Relaxed structures: Hg0.375Cd0.625Te/Hg0.375Cd0.625S0.3125Te0.6875 on CdTe(110)

Each layer is strained to the substrate's lattice, and an alloy is one quasirandom cell.

A superlattice of the two layers (Cd40Hg24S10Te54), relaxed in r2SCAN:
128
Lattice="9.232 0 0 0 13.056 0 0 0 35.8434" pbc="T T T"
Hg 4.602 6.635 0.989
Te 2.331 4.94 1.139
Te 6.9 4.946 1.128
Hg 0.01 6.55 1.119
Te 2.342 11.407 1.144
Te 6.885 11.407 1.22
Hg 9.229 13.014 1.178
Cd 4.609 0.03 1.255
Te 9.225 1.671 3.446
Te 4.619 8.172 3.402
Te 4.631 1.689 3.516
Hg 2.307 3.313 3.469
Cd 6.929 3.339 3.455
Te 0 8.171 3.468
Cd 2.308 9.794 3.46
Cd 6.927 9.8 3.528
Cd 4.619 6.552 5.725
Cd 0.008 0.048 5.763
Cd 4.614 0.028 5.799
Te 2.31 4.927 5.794
Te 6.928 4.93 5.781
Hg 0.009 6.569 5.79
Te 2.306 11.455 5.752
Te 6.931 11.463 5.804
Te 4.611 8.184 8.047
Te 0.001 1.669 8.079
Te 4.622 1.663 8.1
Hg 2.313 3.308 8.121
Cd 6.925 3.3 8.085
Te 0.004 8.203 8.098
Cd 2.312 9.828 8.063
Cd 6.918 9.812 8.097
Hg 0.003 0.018 10.377
Cd 4.609 0.026 10.394
Te 2.311 4.928 10.438
Te 6.926 4.937 10.383
Hg 0.01 6.569 10.409
Hg 4.613 6.576 10.386
Te 2.315 11.44 10.382
Te 6.913 11.447 10.396
Te 9.225 1.65 12.695
Te 4.629 1.654 12.695
Hg 2.307 3.273 12.749
Cd 6.928 3.293 12.673
Te 4.619 8.201 12.719
Te 9.228 8.213 12.716
Cd 2.311 9.83 12.704
Cd 6.92 9.847 12.717
Cd 0.014 0.068 15.037
Cd 4.61 0.068 15.028
Te 6.916 4.909 14.979
Cd 4.614 6.54 15.01
Hg 9.231 6.535 14.994
Te 2.312 11.474 15.006
Te 6.927 11.479 15.026
Te 2.31 4.913 15.057
Cd 6.913 9.711 17.233
Te 0.027 1.726 17.336
Te 4.592 1.723 17.324
Cd 6.924 3.335 17.326
Te 0.022 8.127 17.325
Cd 2.309 9.773 17.252
Te 4.585 8.108 17.358
Hg 2.308 3.446 17.494
Te 6.91 11.311 19.538
Cd 4.607 12.953 19.48
Hg 9.206 12.967 19.517
S 2.313 5.02 19.601
Te 6.941 5.018 19.596
Te 2.297 11.329 19.598
Hg 0.165 6.539 19.692
Hg 4.487 6.511 19.748
Hg 2.307 3.337 21.6
Te 4.566 1.615 21.704
Cd 6.921 3.177 21.739
S 0.047 8.202 21.719
Cd 6.939 9.436 21.693
Te 0.051 1.609 21.775
S 4.574 8.212 21.784
Cd 2.302 9.581 21.845
Hg 9.208 6.574 23.793
Te 6.908 11.311 23.843
Cd 4.436 12.816 23.849
Te 6.853 5.038 23.867
Te 2.347 5.057 23.859
Cd 4.602 6.793 23.931
S 2.347 11.262 23.866
Cd 0.204 12.752 23.91
Te 0.052 1.634 26.03
Te 4.569 1.624 26.03
Cd 6.921 3.235 26.047
Cd 2.492 9.726 25.95
S 4.55 8.162 26.109
Te 0.029 8.253 26.059
Cd 6.702 9.569 26.061
Hg 2.314 3.396 26.165
S 2.331 5.046 28.23
Hg 9.205 12.914 28.229
Te 6.936 5.025 28.265
Hg 4.504 6.538 28.32
Hg 0.178 6.564 28.312
Te 2.329 11.309 28.283
Te 6.884 11.284 28.284
Cd 4.616 12.971 28.269
Hg 2.296 3.372 30.236
S 0.053 8.176 30.405
S 4.576 8.197 30.398
Cd 6.951 9.401 30.415
Te 0.05 1.621 30.455
Te 4.563 1.655 30.458
Cd 6.924 3.218 30.452
Cd 2.297 9.559 30.52
Te 2.348 5.06 32.521
Hg 9.224 6.599 32.508
S 2.342 11.244 32.542
Te 6.909 11.298 32.54
Cd 4.44 12.778 32.543
Te 6.865 5.057 32.599
Cd 4.604 6.8 32.561
Cd 0.198 12.729 32.573
Te 0.022 1.569 34.704
Te 4.603 1.556 34.734
Hg 2.316 3.24 34.708
Cd 6.922 3.2 34.733
S 4.58 8.242 34.717
Cd 2.48 9.771 34.676
Te 0.013 8.303 34.761
Cd 6.727 9.668 34.836
